Relaxed structures from a DFT study of interstitial Hf near the interface of monoclinic HfO2(001) on amorphous SiO2

They can include metastable forms and reference structures, such as a clean host or a free molecule. Learned potentials proposed many of the starting structures, and made any amorphous part.

A periodic cell (Hf51O178Si39, charge +3, net moment 1 μB), relaxed in HSE06:
268
Lattice="11.4649 0 0 0.1224 11.5557 0 0 0 26.6217" pbc="T T T"
O 10.476 1.774 0.109
O 0.512 4.068 0.052
O 7.834 8.825 0.057
O 1.253 6.736 0.202
O 9.644 5.266 0.484
O 0.611 9.296 0.499
O 7.387 0.234 0.618
O 2.848 2.353 0.704
O 5.41 6.974 0.704
Hf 3.488 6.742 0.947
Hf 10.001 9.005 0.991
Hf 5.666 11.468 1.04
Hf 7.785 4.481 1.135
Hf 0.8 2.194 1.187
Hf 9.117 0.753 1.389
Hf 4.548 3.183 1.606
Hf 0.146 5.555 1.599
Hf 6.817 7.903 1.648
Hf 2.401 10.063 1.558
O 1.253 0.282 1.708
O 8.318 2.72 1.718
O 3.662 4.933 1.867
O 5.886 9.668 1.862
O 10.65 7.331 1.973
O 5.471 1.438 2.393
O 7.759 6.1 2.364
O 10.124 10.678 2.381
O 0.944 3.74 2.54
O 3.288 8.343 2.514
O 10.837 1.708 2.698
O 6.29 4.009 2.665
O 8.611 8.633 2.672
O 3.95 10.978 2.686
O 1.691 6.26 2.804
O 8.122 0.565 3.247
O 10.354 5.1 3.202
O 1.284 9.737 3.244
O 3.59 2.86 3.337
O 5.896 7.541 3.449
Hf 7.169 2.317 3.702
Hf 9.516 6.957 3.708
Hf 0.336 11.553 3.658
Hf 2.579 4.649 3.792
Hf 4.854 9.302 3.753
Hf 3.957 0.995 4.149
Hf 8.664 10.282 4.107
Hf 10.882 3.328 4.162
Hf 6.31 5.66 4.188
Hf 1.768 7.924 4.152
O 1.944 0.76 4.398
O 6.647 10.018 4.427
O 8.872 3.034 4.459
O 4.328 5.361 4.495
O 11.234 7.549 4.544
O 5.885 1.327 5.024
O 10.556 10.558 5.013
O 1.318 3.622 5.118
O 8.224 5.929 5.06
O 3.654 8.245 5.131
O 11.166 1.461 5.312
O 6.618 3.777 5.316
O 8.966 8.39 5.335
O 4.381 10.716 5.313
O 2.075 6.072 5.4
O 3.599 1.992 5.944
O 10.506 4.371 5.929
O 1.367 8.958 5.9
O 8.285 11.28 5.895
O 5.967 6.583 6.016
Hf 1.579 1.724 6.332
Hf 8.498 4.055 6.348
Hf 6.293 10.95 6.315
Hf 3.942 6.344 6.405
Hf 10.853 8.613 6.359
Hf 9.903 0.412 6.729
Hf 5.336 2.751 6.75
Hf 0.767 5.056 6.835
Hf 7.707 7.349 6.797
Hf 3.104 9.643 6.773
O 2.135 11.427 7.029
O 8.966 2.229 7.101
O 4.381 4.525 7.136
O 6.721 9.12 7.081
O 11.326 6.854 7.226
O 6.213 1.03 7.646
O 10.884 10.265 7.626
O 1.654 3.33 7.719
O 8.575 5.646 7.726
O 4.008 7.946 7.752
O 0.102 1.274 7.937
O 4.786 10.507 7.913
O 7.02 3.614 7.958
O 2.457 5.895 8.032
O 9.355 8.185 8.011
O 8.828 0.073 8.5
O 4.307 2.436 8.54
O 2.012 9.289 8.5
O 11.158 4.699 8.602
O 6.675 7.032 8.649
Hf 7.914 1.865 8.912
Hf 1.091 11.104 8.897
Hf 3.335 4.202 9.005
Hf 5.672 8.802 8.957
Hf 10.229 6.511 9.087
Hf 4.698 0.59 9.307
Hf 0.161 2.886 9.403
Hf 7.098 5.205 9.449
Hf 9.377 9.818 9.386
Hf 2.492 7.542 9.488
O 2.702 0.272 9.651
O 7.388 9.54 9.723
O 9.638 2.434 9.848
O 5.098 4.892 9.862
O 0.531 7.077 9.929
O 11.262 10.138 10.197
O 6.591 0.852 10.25
O 2.031 3.188 10.313
O 8.974 5.353 10.344
O 4.442 7.743 10.378
O 7.337 3.293 10.516
O 5.138 10.238 10.51
O 0.467 0.995 10.552
O 2.846 5.611 10.647
O 9.696 7.918 10.709
O 4.317 1.623 11.066
O 2.12 8.811 11.107
O 8.979 10.946 11.135
O 11.255 3.864 11.245
O 6.728 6.117 11.493
Hf 2.319 1.222 11.552
Hf 9.216 3.62 11.586
Hf 7.06 10.479 11.617
Hf 4.717 5.919 11.654
Hf 0.113 8.232 11.73
Hf 6.126 2.209 11.808
Hf 3.867 9.465 11.913
Hf 10.768 11.529 11.857
Hf 1.556 4.597 12.061
O 3.009 11.129 12.311
Hf 8.38 7.045 12.443
O 7.5 8.774 12.373
O 5.014 3.879 12.498
O 1.461 6.865 12.604
O 11.029 9.821 12.704
O 9.641 1.657 12.779
O 7.213 0.68 12.873
O 2.555 2.902 12.864
O 7.624 3.073 13.029
O 4.02 7.679 12.977
O 9.321 4.971 13.051
O 5.441 10.537 13.095
O 0.711 0.665 13.163
O 10.458 7.078 13.185
O 3.28 5.381 13.295
O 4.802 1.633 13.599
Si 8.261 1.71 13.646
Si 4.006 3.139 13.576
O 0.436 4.767 13.642
Si 2.726 6.883 13.611
Si 10.557 5.579 13.93
Si 5.047 0.088 14.256
O 1.638 9.864 14.286
O 7.995 6.933 14.39
Si 0.853 11.315 14.5
O 10.801 11.023 15.042
O 3.913 3.531 15.095
O 2.35 7.448 15.075
O 3.923 11.152 15.105
O 8.227 1.691 15.263
O 6.17 0.27 15.385
O 10.355 5.362 15.513
O 9.021 9.059 15.509
Si 1.664 8.842 15.558
O 1.509 0.44 15.766
Si 8.209 7.671 15.799
O 0.124 8.675 15.984
Si 10.377 9.765 15.99
Si 6.922 1.408 16.238
O 6.045 2.769 16.427
Si 2.917 11.186 16.354
Si 4.656 3.612 16.519
O 6.792 7.982 16.483
O 2.504 9.643 16.7
O 4.83 5.188 16.813
O 8.98 6.846 16.987
Si 10.211 5.808 17.056
O 0.102 6.534 17.547
O 10.187 10.321 17.474
O 3.427 0.369 17.634
O 3.619 3.004 17.586
O 7.224 0.806 17.704
O 4.569 7.742 17.66
Si 6.056 8.384 17.843
Si 4.183 6.186 17.919
O 2.598 6.017 18.032
O 6.246 9.972 17.998
O 10.001 4.612 18.171
Si 3.139 1.744 18.451
Si 1.18 6.322 18.717
O 1.563 1.785 18.771
Si 7.051 11.149 18.76
Si 10.066 10.584 19.041
O 4.869 5.73 19.316
O 6.589 7.742 19.256
O 10.809 0.339 19.396
O 8.487 10.729 19.389
Si 10.715 4.332 19.625
O 0.677 5.094 19.642
O 1.284 7.638 19.634
Si 0.397 1.462 19.846
O 4.032 1.788 19.797
O 10.711 9.351 19.88
O 10.981 2.795 20.014
O 6.067 11.546 19.979
Si 6.077 6.458 20.077
O 7.314 5.457 20.285
O 1.773 10.051 20.43
Si 0.67 8.855 20.455
Si 4.82 0.795 20.787
O 9.793 4.898 20.843
O 1.169 0.956 21.213
Si 8.316 4.958 21.434
Si 2.162 11.169 21.53
O 3.767 11.447 21.488
O 5.445 6.781 21.568
O 5.691 1.615 21.901
O 7.803 3.48 21.939
O 0.464 8.435 22.024
O 5.292 4.137 22.07
Si 6.351 2.969 22.432
Si 5.027 5.631 22.605
O 8.233 6.052 22.669
O 1.674 10.551 22.99
O 3.52 5.634 23.168
Si 0.679 9.297 23.358
O 5.948 5.78 23.95
Si 7.38 6.514 23.955
O 10.728 9.791 23.955
O 6.518 2.805 24.083
O 3.928 0.222 24.235
O 7.113 8.094 24.191
O 10.054 0.688 24.326
O 1.706 4.286 24.374
O 10.87 3.103 24.456
O 8.215 10.401 24.49
Si 3.174 4.907 24.556
O 1.286 8.382 24.564
O 4.058 3.432 24.825
O 10.851 5.635 24.781
Si 9.76 10.748 24.788
Si 0.26 4.325 25.07
Si 4.253 10.407 25.08
Si 10.967 1.677 25.165
Si 7.273 9.325 25.222
O 8.17 5.971 25.281
Si 5.629 3.057 25.363
O 1.106 1.389 25.47
Hf 3.11 1.519 25.48
O 5.822 10.095 25.553
O 3.471 5.771 25.823
Si 9.707 6.224 25.756
O 10.083 7.742 26.017
Si 1.37 8.21 26.153
O 5.137 1.778 26.285
O 9.906 10.731 26.413
O 6.171 4.007 26.56
O 2.912 8.628 26.608
O 3.721 11.154 26.565

A periodic cell (Hf51O178Si39, charge +2), relaxed in HSE06:
268
Lattice="11.4649 0 0 0.1224 11.5557 0 0 0 26.6217" pbc="T T T"
O 2.927 8.612 0.02
O 10.451 1.799 0.105
O 0.494 4.079 0.051
O 7.859 8.87 0.102
O 1.24 6.73 0.206
O 3.624 11.282 0.234
O 9.637 5.262 0.535
O 0.62 9.296 0.496
O 7.385 0.254 0.581
O 2.808 2.434 0.701
O 5.471 6.937 0.708
Hf 3.541 6.753 0.924
Hf 10.019 9.016 1
Hf 5.638 11.436 0.961
Hf 7.735 4.497 1.124
Hf 0.789 2.207 1.182
Hf 9.092 0.769 1.372
Hf 4.507 3.172 1.582
Hf 0.15 5.562 1.605
Hf 2.434 10.082 1.551
O 1.218 0.294 1.741
O 8.284 2.736 1.711
Hf 6.829 7.925 1.668
O 3.652 4.952 1.885
O 5.853 9.665 1.859
O 10.65 7.341 1.988
O 5.429 1.416 2.363
O 7.757 6.103 2.383
O 10.102 10.692 2.385
O 0.933 3.751 2.548
O 3.29 8.334 2.537
O 10.815 1.729 2.708
O 6.273 4.022 2.671
O 8.613 8.639 2.695
O 1.66 6.266 2.842
O 3.919 10.937 2.803
O 8.101 0.573 3.239
O 10.358 5.114 3.23
O 3.581 2.864 3.349
O 1.269 9.744 3.258
O 5.896 7.544 3.459
Hf 0.212 0.005 3.646
Hf 7.151 2.323 3.68
Hf 9.515 6.959 3.715
Hf 2.576 4.658 3.791
Hf 4.842 9.303 3.776
Hf 3.952 0.995 4.138
Hf 1.76 7.943 4.143
Hf 8.66 10.298 4.101
Hf 10.871 3.333 4.154
Hf 6.305 5.662 4.181
O 1.932 0.775 4.417
O 6.647 10.021 4.439
O 8.853 3.042 4.458
O 4.323 5.373 4.509
O 11.227 7.564 4.559
O 5.875 1.334 5.02
O 10.545 10.562 5.02
O 1.306 3.628 5.126
O 8.215 5.932 5.074
O 3.644 8.248 5.153
O 11.153 1.468 5.323
O 6.603 3.782 5.321
O 2.07 6.073 5.42
O 8.958 8.393 5.353
O 4.387 10.717 5.36
O 10.495 4.371 5.943
O 1.363 8.965 5.917
O 8.28 11.297 5.896
O 3.593 1.995 5.957
O 5.962 6.593 6.026
Hf 1.573 1.731 6.327
Hf 8.488 4.06 6.34
Hf 6.292 10.956 6.317
Hf 3.935 6.352 6.406
Hf 10.849 8.622 6.359
Hf 9.9 0.418 6.72
Hf 5.325 2.755 6.74
Hf 0.76 5.061 6.826
Hf 7.702 7.353 6.794
Hf 3.1 9.65 6.777
O 2.128 11.435 7.044
O 8.958 2.234 7.105
O 4.373 4.53 7.144
O 6.72 9.129 7.097
O 11.316 6.858 7.233
O 6.207 1.042 7.649
O 10.878 10.277 7.636
O 1.65 3.342 7.727
O 8.569 5.653 7.734
O 4.003 7.955 7.767
O 0.097 1.284 7.946
O 4.787 10.513 7.938
O 7.016 3.623 7.962
O 2.452 5.906 8.045
O 9.352 8.193 8.027
O 8.818 0.079 8.505
O 2.007 9.299 8.516
O 4.304 2.444 8.55
O 11.154 4.707 8.614
O 6.67 7.038 8.66
Hf 7.91 1.873 8.905
Hf 1.087 11.113 8.898
Hf 3.33 4.209 9.002
Hf 5.67 8.809 8.961
Hf 10.227 6.518 9.086
Hf 4.696 0.598 9.305
Hf 0.16 2.895 9.399
Hf 7.096 5.211 9.438
Hf 9.374 9.83 9.382
Hf 2.49 7.55 9.485
O 2.7 0.276 9.664
O 7.388 9.542 9.737
O 9.634 2.443 9.852
O 5.095 4.904 9.864
O 0.527 7.09 9.935
O 11.256 10.141 10.206
O 6.588 0.856 10.253
O 2.027 3.192 10.32
O 8.967 5.36 10.352
O 4.436 7.749 10.389
O 7.332 3.299 10.516
O 5.138 10.242 10.524
O 0.464 1 10.559
O 2.84 5.615 10.653
O 9.691 7.917 10.73
O 4.316 1.626 11.076
O 2.115 8.821 11.118
O 8.977 10.954 11.143
O 11.252 3.873 11.251
O 6.726 6.128 11.506
Hf 2.318 1.227 11.552
Hf 9.213 3.632 11.58
Hf 4.717 5.931 11.649
Hf 7.059 10.481 11.62
Hf 0.11 8.241 11.733
Hf 6.125 2.215 11.803
Hf 3.859 9.474 11.916
Hf 10.765 11.533 11.858
Hf 1.554 4.602 12.059
O 3.01 11.14 12.33
Hf 8.384 7.052 12.44
O 7.505 8.782 12.391
O 5.014 3.883 12.494
O 1.459 6.874 12.608
O 11.03 9.83 12.717
O 9.641 1.662 12.783
O 7.21 0.687 12.877
O 2.554 2.908 12.87
O 7.623 3.082 13.029
O 4.017 7.695 12.988
O 9.324 4.975 13.057
O 5.442 10.541 13.103
O 0.705 0.672 13.172
O 10.462 7.085 13.199
O 3.282 5.391 13.294
O 4.801 1.64 13.608
Si 8.259 1.718 13.643
Si 4.008 3.146 13.571
O 0.441 4.775 13.649
Si 2.725 6.891 13.612
Si 10.559 5.582 13.934
Si 5.047 0.094 14.258
O 1.637 9.869 14.295
O 8.006 6.94 14.399
Si 0.852 11.321 14.505
O 3.928 3.554 15.087
O 2.348 7.45 15.08
O 10.805 11.032 15.063
O 3.928 11.153 15.115
O 8.227 1.702 15.261
O 6.17 0.276 15.39
O 10.353 5.354 15.52
O 9.02 9.076 15.518
Si 1.663 8.845 15.563
O 1.514 0.445 15.771
Si 8.222 7.679 15.804
O 0.123 8.677 15.992
Si 10.379 9.771 16.003
Si 6.925 1.414 16.237
O 6.045 2.773 16.436
Si 2.919 11.188 16.358
Si 4.66 3.621 16.515
O 6.808 7.978 16.502
O 2.504 9.645 16.706
O 4.84 5.193 16.823
O 9.013 6.869 16.992
Si 10.229 5.815 17.059
O 0.14 6.519 17.533
O 10.193 10.312 17.494
O 3.426 0.373 17.64
O 3.605 3.01 17.562
O 7.239 0.81 17.7
O 4.587 7.745 17.682
Si 4.209 6.186 17.943
Si 6.075 8.386 17.861
O 6.26 9.976 18.008
O 2.626 6.016 18.072
O 10.006 4.637 18.192
Si 3.137 1.757 18.443
Si 1.196 6.331 18.727
O 1.563 1.795 18.769
Si 7.059 11.161 18.762
Si 10.072 10.593 19.058
O 4.916 5.725 19.324
O 6.613 7.75 19.273
O 10.809 0.356 19.393
O 8.492 10.742 19.401
Si 10.719 4.352 19.647
O 1.285 7.665 19.618
O 0.68 5.117 19.662
Si 0.399 1.475 19.848
O 4.04 1.823 19.779
O 10.719 9.372 19.911
O 5.946 0.02 19.968
O 10.987 2.81 20.011
Si 6.105 6.468 20.106
O 7.351 5.483 20.328
O 1.785 10.074 20.423
Si 0.688 8.873 20.467
Si 4.828 0.836 20.774
O 9.808 4.899 20.876
O 1.169 0.969 21.211
Si 8.335 4.956 21.483
Si 2.171 11.189 21.529
O 3.774 11.486 21.471
O 5.455 6.803 21.579
O 5.698 1.642 21.892
O 7.813 3.475 21.962
O 0.515 8.443 22.032
O 5.317 4.171 22.068
Si 6.349 2.991 22.458
Si 5.031 5.658 22.625
O 8.261 6.023 22.735
O 1.717 10.562 22.989
O 3.527 5.652 23.172
Si 0.738 9.295 23.376
O 5.947 5.805 23.969
Si 7.395 6.494 24.013
O 10.795 9.797 23.969
O 6.491 2.815 24.1
Si 4.781 10.242 24.079
O 4.062 0.19 24.249
O 7.209 8.076 24.241
O 10.083 0.69 24.317
O 1.67 4.401 24.348
O 10.911 3.091 24.443
O 8.288 10.376 24.471
Si 3.173 4.904 24.56
O 1.336 8.375 24.574
O 4.029 3.455 24.814
O 10.786 5.618 24.794
Si 9.815 10.75 24.792
Si 0.252 4.341 25.07
Si 10.986 1.676 25.176
Si 7.329 9.341 25.246
Si 5.551 3.061 25.356
O 8.133 5.917 25.359
O 1.096 1.339 25.523
O 5.883 10.135 25.454
Hf 3.123 1.216 25.639
O 3.482 5.794 25.817
Si 9.682 6.207 25.804
O 10.044 7.731 26.035
Si 1.402 8.206 26.171
O 5.109 1.772 26.288
O 9.94 10.742 26.416
O 6.108 3.994 26.574

A periodic cell (Hf51O178Si39, charge +1, net moment 1 μB), relaxed in HSE06:
268
Lattice="11.4649 0 0 0.1224 11.5557 0 0 0 26.6217" pbc="T T T"
O 3.796 11.053 0.042
O 10.547 1.785 0.08
O 7.896 8.884 0.082
O 6.006 4.057 0.157
O 1.242 6.72 0.179
O 0.633 9.291 0.503
O 9.608 5.276 0.56
O 5.433 7.053 0.605
O 7.432 0.167 0.708
O 2.918 2.417 0.677
Hf 3.541 6.675 0.789
Hf 10.014 9.018 0.995
Hf 0.892 2.178 1.121
Hf 7.777 4.387 1.141
Hf 5.673 11.479 1.083
Hf 9.153 0.788 1.383
Hf 4.613 3.197 1.534
Hf 2.453 10.046 1.53
Hf 0.149 5.547 1.563
Hf 6.837 7.888 1.624
O 1.309 0.283 1.729
O 8.364 2.689 1.882
O 3.696 4.964 1.878
O 5.911 9.647 1.892
O 10.667 7.34 1.983
O 5.5 1.453 2.447
O 7.751 6.099 2.368
O 10.153 10.692 2.378
O 0.966 3.751 2.482
O 3.3 8.351 2.51
O 10.893 1.712 2.688
O 8.632 8.64 2.685
O 3.984 10.985 2.715
O 6.331 3.994 2.755
O 1.658 6.255 2.824
O 10.374 5.096 3.215
O 1.303 9.737 3.242
O 8.167 0.554 3.29
O 3.596 2.864 3.337
O 5.898 7.521 3.43
Hf 0.369 11.551 3.633
Hf 7.206 2.307 3.735
Hf 2.612 4.647 3.747
Hf 9.53 6.946 3.689
Hf 4.87 9.29 3.738
Hf 3.981 1.027 4.127
Hf 10.909 3.324 4.126
Hf 1.785 7.921 4.113
Hf 8.684 10.282 4.095
Hf 6.336 5.652 4.16
O 1.968 0.757 4.416
O 8.912 3.019 4.517
O 4.351 5.355 4.513
O 11.243 7.556 4.548
O 6.668 10.003 4.45
O 10.572 10.551 5.015
O 5.895 1.31 5.065
O 1.328 3.615 5.094
O 8.239 5.918 5.07
O 3.664 8.23 5.131
O 11.183 1.453 5.318
O 4.395 10.701 5.328
O 6.647 3.764 5.363
O 2.093 6.062 5.409
O 8.978 8.376 5.354
O 10.534 4.374 5.935
O 1.385 8.955 5.899
O 8.302 11.273 5.915
O 3.616 2.002 5.958
O 5.986 6.595 6.019
Hf 1.597 1.725 6.313
Hf 8.53 4.052 6.349
Hf 10.873 8.613 6.342
Hf 6.303 10.95 6.305
Hf 3.962 6.343 6.386
Hf 9.922 0.409 6.71
Hf 5.353 2.748 6.749
Hf 3.118 9.64 6.748
Hf 0.787 5.058 6.805
Hf 7.721 7.346 6.782
O 2.147 11.427 7.039
O 8.991 2.227 7.13
O 6.739 9.119 7.101
O 4.403 4.529 7.156
O 11.339 6.852 7.232
O 10.899 10.271 7.629
O 6.231 1.034 7.67
O 1.669 3.342 7.715
O 8.591 5.655 7.739
O 4.021 7.953 7.753
O 0.121 1.28 7.946
O 4.802 10.512 7.924
O 7.045 3.616 7.985
O 2.473 5.903 8.043
O 9.374 8.188 8.03
O 8.846 0.072 8.512
O 2.023 9.29 8.502
O 4.319 2.437 8.557
O 11.17 4.699 8.609
O 6.682 7.028 8.662
Hf 7.931 1.862 8.914
Hf 5.685 8.801 8.947
Hf 1.104 11.103 8.886
Hf 3.345 4.205 8.996
Hf 10.243 6.508 9.077
Hf 4.716 0.59 9.301
Hf 0.173 2.89 9.39
Hf 7.112 5.203 9.438
Hf 9.388 9.824 9.373
Hf 2.502 7.546 9.469
O 2.717 0.267 9.661
O 7.402 9.535 9.738
O 9.653 2.431 9.871
O 5.109 4.895 9.875
O 0.54 7.087 9.931
O 11.268 10.132 10.201
O 6.602 0.846 10.265
O 2.035 3.185 10.314
O 8.98 5.348 10.354
O 4.443 7.74 10.385
O 7.347 3.29 10.531
O 5.15 10.234 10.516
O 0.479 0.99 10.556
O 2.849 5.605 10.654
O 9.703 7.902 10.739
O 4.33 1.619 11.077
O 2.123 8.818 11.11
O 8.987 10.949 11.145
O 11.264 3.871 11.256
Hf 2.331 1.22 11.541
O 6.735 6.126 11.518
Hf 9.224 3.627 11.587
Hf 4.724 5.926 11.647
Hf 7.07 10.477 11.616
Hf 0.117 8.236 11.728
Hf 6.136 2.209 11.809
Hf 3.865 9.469 11.904
Hf 10.775 11.531 11.852
Hf 1.558 4.6 12.06
O 3.015 11.133 12.329
Hf 8.393 7.051 12.448
O 7.518 8.781 12.396
O 5.021 3.877 12.504
O 1.462 6.87 12.602
O 11.042 9.829 12.712
O 9.648 1.652 12.799
O 7.216 0.68 12.886
O 2.559 2.904 12.862
O 7.631 3.075 13.042
O 4.016 7.702 12.993
O 9.331 4.974 13.065
O 5.446 10.534 13.101
O 0.712 0.671 13.169
O 10.469 7.085 13.22
O 3.288 5.395 13.297
O 4.803 1.631 13.611
Si 4.01 3.135 13.57
Si 2.726 6.893 13.612
Si 8.263 1.711 13.655
O 0.449 4.779 13.661
Si 10.562 5.579 13.952
Si 5.048 0.084 14.257
O 1.63 9.865 14.299
O 8.003 6.948 14.41
Si 0.853 11.32 14.502
O 3.906 3.537 15.087
O 2.332 7.448 15.079
O 10.804 11.041 15.058
O 3.926 11.149 15.114
O 8.217 1.694 15.277
O 6.166 0.264 15.393
O 10.336 5.337 15.537
O 9.021 9.093 15.509
Si 1.656 8.845 15.57
O 1.513 0.442 15.77
Si 8.222 7.7 15.807
O 0.119 8.697 16.02
Si 10.373 9.792 16.009
Si 6.907 1.408 16.246
O 6.025 2.768 16.43
Si 2.918 11.186 16.36
Si 4.635 3.612 16.517
O 6.812 8.019 16.507
O 2.509 9.641 16.706
O 4.805 5.186 16.817
O 9.024 6.897 16.992
Si 10.222 5.82 17.076
O 0.16 6.489 17.516
O 10.161 10.351 17.49
O 3.415 0.372 17.644
O 3.585 3 17.566
O 7.197 0.812 17.716
O 4.587 7.73 17.693
Si 6.07 8.389 17.876
Si 4.209 6.171 17.965
O 2.627 5.996 18.139
O 6.215 9.982 18.057
O 9.964 4.686 18.248
Si 3.114 1.751 18.454
Si 1.182 6.34 18.748
O 1.536 1.79 18.764
Si 7.017 11.177 18.8
Si 10.041 10.623 19.059
O 4.958 5.699 19.314
O 6.637 7.734 19.26
O 10.769 0.389 19.399
O 8.462 10.758 19.411
O 1.268 7.711 19.577
Si 10.669 4.388 19.711
O 0.618 5.181 19.723
O 4.003 1.822 19.792
Si 0.375 1.496 19.857
O 10.697 9.398 19.896
O 5.926 0.056 20.016
O 10.98 2.841 20.016
Si 6.112 6.475 20.122
O 7.349 5.501 20.406
O 1.76 10.101 20.424
Si 0.666 8.899 20.453
Si 4.793 0.868 20.825
O 9.755 4.867 20.967
O 1.14 0.987 21.217
O 5.415 6.881 21.545
Si 2.14 11.205 21.549
O 3.739 11.5 21.498
Si 8.287 4.97 21.602
O 5.621 1.724 21.921
O 0.48 8.441 22.005
O 7.722 3.526 22.129
O 5.259 4.276 22.077
Si 6.215 3.07 22.575
Si 4.968 5.763 22.624
O 8.216 6.075 22.822
O 1.64 10.566 22.985
O 3.447 5.804 23.094
Si 0.668 9.292 23.357
O 10.696 9.746 23.929
O 5.852 5.978 23.967
Si 7.313 6.605 24.058
O 6.16 2.898 24.186
O 1.36 5.047 24.212
O 7.179 8.211 24.201
O 3.964 0.206 24.282
O 10.239 0.667 24.309
O 11.096 3.046 24.341
O 3.34 3.394 24.435
Si 2.945 4.982 24.399
O 8.257 10.515 24.526
O 1.277 8.389 24.56
O 10.414 5.48 24.732
Si 9.827 10.779 24.792
Si 0.133 4.432 24.995
Si 11.132 1.678 25.158
Si 4.285 10.422 25.155
Si 7.327 9.421 25.258
Hf 3.3 1.725 25.384
O 7.969 6.1 25.478
O 1.239 1.392 25.569
O 5.881 10.153 25.593
O 3.469 5.673 25.743
Si 6.617 2.753 25.753
Si 9.554 6.225 25.84
O 10.094 7.704 26.049
Si 1.365 8.196 26.149
O 5.258 1.77 26.38
O 9.977 10.742 26.411
O 0.489 4.12 26.581
O 2.913 8.583 26.585
